Relaxed structures from a DFT study of C on N's site next to a vacancy of N in Si3N4 (P63/m); on the N site with 3 Si at a mean 1.73 Å and the N site with 3 Si at a mean 1.74 Å

They can include metastable forms, forms that only their symmetry keeps from distorting, and reference structures, such as a clean host or a free molecule. Many lattices were held, and may come from another functional. Learned potentials proposed many of the starting structures, and made any amorphous part.

A supercell with the defect (1 C, 94 N and 72 Si atoms, charge -1, net moment 1 μB), relaxed in HSE06:
167
Lattice="0 -13.173 0 11.4082 -6.5865 0 -3.8027 6.5865 11.6245" pbc="T T T"
N 8.654 -15.369 0.727
Si 5.444 -14.691 0.726
Si 10.041 -14.339 0.729
N 5.296 -12.93 0.726
N 1.376 -11.247 0.724
N 8.944 -11.218 0.731
Si -0.199 -10.515 0.727
Si 7.373 -10.475 0.728
N 0.015 -8.794 0.728
N 4.818 -8.762 0.724
N 7.585 -8.76 0.725
Si 1.597 -8.097 0.726
Si 9.179 -8.097 0.726
Si 6.204 -7.703 0.724
N 1.388 -6.374 0.725
N 9.009 -6.373 0.727
C 5.123 -4.367 0.723
Si 3.453 -3.759 0.723
N 0.935 -2.14 0.727
Si 2.537 -1.36 0.725
N 2.464 -13.448 2.142
N 10.395 -17.593 2.176
Si 7.843 -15.851 2.186
N 6.308 -15.066 2.202
N 10 -13.388 2.185
Si 5.196 -12.01 2.178
Si 2.228 -11.72 2.156
Si 9.786 -11.662 2.183
N 3.799 -10.989 2.174
N 6.577 -10.963 2.193
Si 4.012 -9.27 2.175
N 2.432 -8.55 2.178
N 9.999 -8.561 2.186
N 6.18 -6.758 2.177
Si 1.346 -5.42 2.182
Si 8.975 -5.425 2.183
Si 5.972 -4.997 2.159
N -0.042 -4.391 2.184
N 2.698 -4.361 2.207
N 7.614 -4.382 2.212
Si 0.18 -2.672 2.175
N 8.652 -15.362 3.648
Si 5.416 -14.68 3.619
Si 10.043 -14.338 3.64
N 5.216 -12.957 3.637
N 1.378 -11.254 3.607
N 8.96 -11.213 3.644
Si -0.198 -10.517 3.623
Si 7.385 -10.481 3.643
N 0.015 -8.797 3.636
N 4.818 -8.76 3.628
N 7.592 -8.768 3.644
Si 1.598 -8.104 3.63
Si 9.182 -8.101 3.637
Si 6.212 -7.718 3.619
N 1.395 -6.382 3.633
N 9.016 -6.378 3.637
Si 3.588 -3.925 3.619
N 1.003 -2.165 3.628
N 3.825 -2.208 3.562
Si 2.432 -1.177 3.61
N 5.168 -4.62 3.666
Si 5.183 -12.015 5.087
Si 2.217 -11.672 5.067
N 3.801 -10.978 5.079
N 6.582 -10.989 5.097
Si 4.016 -9.262 5.081
N 2.431 -8.554 5.085
N -1.397 -6.797 5.093
N 6.196 -6.792 5.09
Si 1.378 -5.428 5.083
Si 8.985 -5.429 5.085
Si -1.595 -5.072 5.091
Si 6.011 -5.067 5.094
N -0.006 -4.389 5.086
N 2.777 -4.404 5.085
N 7.605 -4.39 5.103
Si 0.206 -2.672 5.081
Si 7.821 -2.676 5.088
N -1.383 -1.973 5.088
N 6.238 -1.962 5.084
N 2.411 -0.224 5.069
N -1.012 2.17 5.08
N 8.624 -15.346 6.545
N 5.213 -12.967 6.539
N 1.377 -11.216 6.514
Si -0.205 -10.507 6.533
Si 7.397 -10.502 6.548
N 4.824 -8.763 6.535
N 7.608 -8.786 6.547
Si 1.597 -8.105 6.54
Si 9.196 -8.105 6.542
Si -1.375 -7.749 6.547
Si 6.227 -7.743 6.537
N 1.41 -6.379 6.536
N 9.015 -6.38 6.54
Si 3.592 -3.915 6.533
N 1.015 -2.174 6.535
N 3.807 -2.199 6.517
Si 5.396 -1.519 6.533
Si 2.424 -1.161 6.53
N 8.978 -11.219 6.55
N 0.008 -8.789 6.551
N 5.174 -4.623 6.55
Si 5.182 -12.017 7.992
N 3.802 -10.978 7.975
N 6.593 -11.005 7.999
Si 4.019 -9.264 7.99
N 2.436 -8.548 7.991
N -1.39 -6.81 8.005
N 6.206 -6.795 7.993
Si 1.38 -5.428 7.989
Si -1.587 -5.086 8.003
Si 6.01 -5.07 8
N -0.004 -4.391 7.989
N 2.776 -4.399 7.985
N 7.601 -4.389 7.999
Si 0.212 -2.675 7.991
Si 7.812 -2.671 7.997
N -1.373 -1.97 7.993
N 6.223 -1.972 7.989
N 2.393 -0.209 7.978
Si -2.425 1.159 7.992
Si 2.209 1.516 7.975
N -1.022 2.181 7.982
N 4.848 -8.776 9.431
N 7.62 -8.797 9.448
Si 6.24 -7.751 9.443
N 1.413 -6.37 9.439
N 5.157 -4.625 9.444
Si 3.581 -3.895 9.438
N 1.014 -2.173 9.444
N 3.789 -2.181 9.43
Si -2.206 -1.518 9.448
Si 5.38 -1.515 9.439
N -2.406 0.204 9.442
N 5.212 0.208 9.441
N 1.366 1.966 9.403
Si -0.214 2.661 9.45
N -2.799 4.422 9.45
Si 7.406 -10.517 9.456
N 0.022 -8.794 9.51
Si 1.614 -8.093 9.455
Si -1.371 -7.763 9.465
N -2.425 -4.668 9.464
Si 2.409 -1.132 9.451
Si 5.172 -12.012 10.895
N 3.811 -10.969 10.865
N 6.593 -11.008 10.902
Si 4.04 -9.265 10.892
N 2.504 -8.479 10.874
N -1.339 -6.861 10.933
N 6.197 -6.801 10.899
Si 1.393 -5.424 10.899
Si -1.575 -5.134 10.916
Si 5.984 -5.076 10.903
N -0.004 -4.402 10.898
N 2.774 -4.377 10.888
N 7.564 -4.392 10.897
Si 0.209 -2.683 10.899
Si 7.786 -2.672 10.903
N -1.37 -1.964 10.899
N 6.197 -1.974 10.891
N 2.376 -0.173 10.894
Si -2.457 1.166 10.892
Si 2.169 1.589 10.911
N -1.104 2.225 10.863
